Relaxed point defects in BiTaO4 (P2/c)

Each is one defect in a periodic cell, named by the atoms that it adds and removes. Nearby atoms may have rearranged, and its site needn't be the most stable one. Unless it was free, the lattice is the bulk crystal's, which may come from another functional.

Zr in place of one Ta atom (Bi12O48Ta11Zr, charge +1), loosely relaxed in r2SCAN:
72
Lattice="5.9044 -5.6558 -5.3501 5.9044 5.6558 -5.3501 4.0186 0 10.7236" pbc="T T T"
O 10.133 0.514 -8.58
Ta 8.765 -1.766 -6.742
Bi 11.275 1.196 -6.708
O 10.008 -0.491 -5.979
O 9.65 2.385 -5.463
O 7.531 -2.36 -5.391
O 7.432 3.297 -5.22
O 7.155 0.565 -4.699
O 12.399 0.551 -4.687
O 6.834 -4.88 -4.488
Zr 8.659 -3.887 -4.171
Bi 5.796 -1.301 -4.108
Bi 11.114 -1.158 -4.04
Ta 8.393 1.814 -3.997
Bi 5.66 4.387 -3.993
O 6.667 -3.841 -3.432
O 4.355 0.521 -3.315
O 9.626 0.575 -3.26
O 4.123 3.219 -2.804
O 4.092 -2.4 -2.709
O 9.375 3.27 -2.747
O 9.016 -2.556 -2.642
O 7.14 2.366 -2.537
O 6.804 -0.764 -2.069
O 12.12 -0.548 -2.044
O 6.801 5.045 -2.03
Bi 5.484 1.149 -1.406
Ta 2.784 -1.799 -1.312
Bi 10.732 1.291 -1.31
Ta 8.082 3.851 -1.311
Ta 8.165 -1.717 -1.167
O 14.56 -0.54 -0.592
O 3.87 -0.456 -0.499
O 9.347 -0.443 -0.541
O 3.988 2.51 -0.22
O 9.051 2.41 -0.063
O 6.805 -2.502 0.025
O 9.123 -3.146 0.055
O 12.094 -2.384 0.119
O 6.845 3.332 0.174
O 6.605 0.536 0.584
O 11.792 0.593 0.64
Ta 7.752 -3.812 1.347
Bi 5.113 -1.223 1.405
Bi 10.49 -1.203 1.404
Ta 7.766 1.816 1.363
Ta 13.021 1.845 1.39
O 8.977 -5.11 2.061
O 3.9 0.47 2.127
O 9.005 0.573 2.107
O 8.747 3.246 2.642
O 6.48 -3.187 2.731
O 11.767 -3.202 2.741
O 8.782 -2.494 2.693
O 11.706 2.493 2.74
O 6.472 2.402 2.77
O 6.224 -0.55 3.332
O 11.556 -0.488 3.287
Bi 10.009 -4.359 3.919
Ta 7.452 -1.823 4.047
Bi 10.071 1.242 4.027
Ta 7.443 3.849 4.03
Bi 4.839 1.179 4.065
O 8.703 -0.556 4.721
O 3.397 -0.542 4.765
O 8.426 -3.213 5.34
O 8.422 2.392 5.281
O 6.146 -2.419 5.42
O 5.913 0.534 6.011
Ta 7.151 1.795 6.698
Bi 4.482 -1.247 6.753
O 5.532 -0.529 8.737

Zr in place of one Ta atom (Bi24O96Ta23Zr, charge -1), relaxed in r2SCAN:
144
Lattice="-6.533 0 10.708 -4.6472 11.3117 -5.3657 -4.6472 -11.3117 -5.3657" pbc="T T T"
O -8.089 -3.249 -7.963
O -8.155 2.491 -7.926
O -8.334 -0.54 -7.445
Ta -7.124 -1.82 -6.711
Bi -9.758 1.229 -6.725
Ta -7.135 3.829 -6.695
O -5.883 -6.223 -5.99
O -11.173 -0.565 -5.998
O -5.896 -0.56 -5.985
O -5.898 5.111 -5.97
O -6.165 -8.907 -5.456
O -6.159 -3.252 -5.46
O -6.171 8.058 -5.462
O -6.169 2.416 -5.432
O -8.407 -2.39 -5.292
O -8.411 3.274 -5.254
O -8.675 -5.082 -4.747
O -8.679 0.577 -4.742
Bi -4.785 10.123 -4.061
Bi -4.771 -6.883 -4.009
Ta -7.432 -3.822 -4.034
Bi -10.079 -1.204 -4.033
Bi -4.797 -1.196 -4.034
Ta -7.448 1.839 -4.018
Bi -4.806 4.445 -4.029
Bi -10.079 4.462 -4.032
Ta -7.441 7.497 -4.022
O -6.22 -10.736 -3.308
O -6.201 -5.087 -3.316
O -11.48 0.576 -3.325
O -6.21 0.571 -3.308
O -6.207 6.226 -3.308
O -6.479 -8.044 -2.785
O -11.751 -2.393 -2.774
O -6.469 -2.403 -2.78
O -11.744 3.269 -2.809
O -6.473 3.256 -2.761
O -6.484 8.891 -2.753
O -8.722 -3.247 -2.616
O -3.455 -3.239 -2.61
O -8.727 2.413 -2.591
O -3.447 2.409 -2.592
O -8.992 -6.208 -2.068
O -3.699 -6.181 -2.052
O -8.987 -0.564 -2.072
O -3.724 -0.561 -2.053
O -8.993 5.099 -2.06
O -3.714 5.101 -2.055
Ta -7.755 -7.473 -1.358
Bi -10.394 -4.426 -1.355
Bi -5.111 -4.434 -1.352
Ta -13.034 -1.82 -1.357
Ta -7.753 -1.828 -1.356
Bi -5.12 6.885 -1.35
Ta -2.486 -1.826 -1.345
Bi -10.403 1.23 -1.345
Bi -5.117 1.219 -1.349
Ta -7.756 3.839 -1.344
Ta -2.477 3.836 -1.342
Ta -7.759 9.483 -1.347
O -11.812 5.131 -0.652
O -6.518 -6.212 -0.643
O -6.521 -0.559 -0.637
O -1.259 -0.559 -0.64
O -11.826 -0.539 -0.625
O -6.52 5.104 -0.635
O -6.786 -8.901 -0.113
O -12.072 -3.252 -0.109
O -6.77 -3.244 -0.094
O -6.785 2.415 -0.093
O -12.002 2.492 -0.139
O -6.794 8.06 -0.09
O -9.036 -8.052 0.062
O -9.026 -2.417 0.052
O -3.761 -2.391 0.086
O -9.03 3.271 0.086
O -3.765 3.264 0.08
O -9.042 8.911 0.079
O -9.304 -5.086 0.607
O -4.032 -5.076 0.629
O -14.691 0.506 0.567
O -9.292 0.576 0.608
O -4.034 0.575 0.623
O -9.309 6.224 0.614
Ta -8.064 -9.473 1.316
Bi -10.703 -6.866 1.329
Ta -13.347 -3.824 1.319
Ta -8.072 -3.816 1.318
Bi -5.431 -1.21 1.333
Zr -13.347 1.81 1.32
Ta -8.065 1.839 1.328
Ta -2.799 1.839 1.335
Bi -10.74 4.426 1.308
Bi -5.432 4.455 1.333
Ta -8.081 7.489 1.331
Bi -10.724 -1.189 1.359
O -12.11 -5.089 2.03
O -6.832 -5.076 2.035
O -6.83 0.574 2.042
O -12.121 6.218 2.039
O -6.837 6.23 2.046
O -12.002 0.505 2.073
O -12.372 -2.407 2.577
O -7.102 -2.394 2.578
O -7.097 3.259 2.587
O -9.344 -8.892 2.728
O -12.332 3.24 2.668
O -9.344 -3.249 2.755
O -4.098 -3.24 2.752
O -9.349 2.408 2.751
O -4.082 2.419 2.754
O -9.356 8.064 2.754
O -9.612 -6.2 3.266
O -9.605 -0.558 3.3
O -4.345 -0.559 3.299
O -9.629 5.088 3.285
O -9.616 10.752 3.28
Bi -11.014 -10.071 4.03
Ta -8.376 -7.482 3.994
Bi -11.014 -4.453 3.996
Bi -5.755 -4.435 4.013
Ta -8.378 -1.826 4.007
Bi -11.033 1.242 3.972
Bi -5.748 1.219 4.01
Ta -8.387 3.836 4.005
Bi -11.034 6.857 4.005
O -7.14 -0.561 4.714
O -7.15 5.1 4.716
O -9.708 -8.066 5.342
O -7.412 -3.243 5.269
O -7.42 2.405 5.253
O -9.664 -2.399 5.43
O -9.66 3.272 5.438
O -9.671 8.908 5.43
O -9.927 -5.092 5.968
O -9.934 0.57 5.989
O -4.654 0.572 5.973
O -9.936 6.222 5.976
Ta -8.699 -3.821 6.685
Bi -6.065 -1.197 6.698
Ta -8.699 1.833 6.686
O -7.464 0.569 7.383
O -7.732 -2.403 7.942
O -7.736 3.268 7.937
